Relaxed crystal structures

La2YO4 (Fd-3m), relaxed in r2SCAN:
{"group": "Fd-3m", "origin": 2, "cell": {"a": 10.029}, "sites": [["Y", "8a", 0.125, 0.125, 0.125], ["La", "16d", 0.5, 0.5, 0.5], ["O", "32e", 0.2494, 0.2494, 0.2494]]}

Ba2WO4 (I4/mmm), relaxed in r2SCAN:
{"group": "I4/mmm", "cell": {"a": 4.023, "c": 13.563}, "sites": [["Ba", "4e", 0, 0, 0.352], ["W", "2a", 0, 0, 0], ["O", "4c", 0, 0.5, 0], ["O", "4e", 0, 0, 0.154]]}

Ba2TaO4 (Pnma), relaxed in r2SCAN:
{"group": "Pnma", "cell": {"a": 7.816, "b": 6.231, "c": 11.134}, "sites": [["Ba", "4c", 0.6511, 0.25, 0.4375], ["Ba", "4c", 0.9954, 0.25, 0.711], ["Ta", "4c", 0.2024, 0.25, 0.419], ["O", "4c", 0.974, 0.25, 0.4656], ["O", "4c", 0.3018, 0.25, 0.5779], ["O", "8d", 0.3052, -0.0052, 0.3657]]}

Ba2TaO4 (P4/mmm), relaxed in r2SCAN:
{"group": "P4/mmm", "cell": {"a": 4.069, "c": 13.534}, "sites": [["Ba", "1c", 0.5, 0.5, 0], ["Ba", "2h", 0.5, 0.5, 0.3016], ["Ba", "1b", 0, 0, 0.5], ["Ta", "2g", 0, 0, 0.1521], ["O", "1a", 0, 0, 0], ["O", "4i", 0, 0.5, 0.1518], ["O", "2g", 0, 0, 0.3031], ["O", "1d", 0.5, 0.5, 0.5]]}
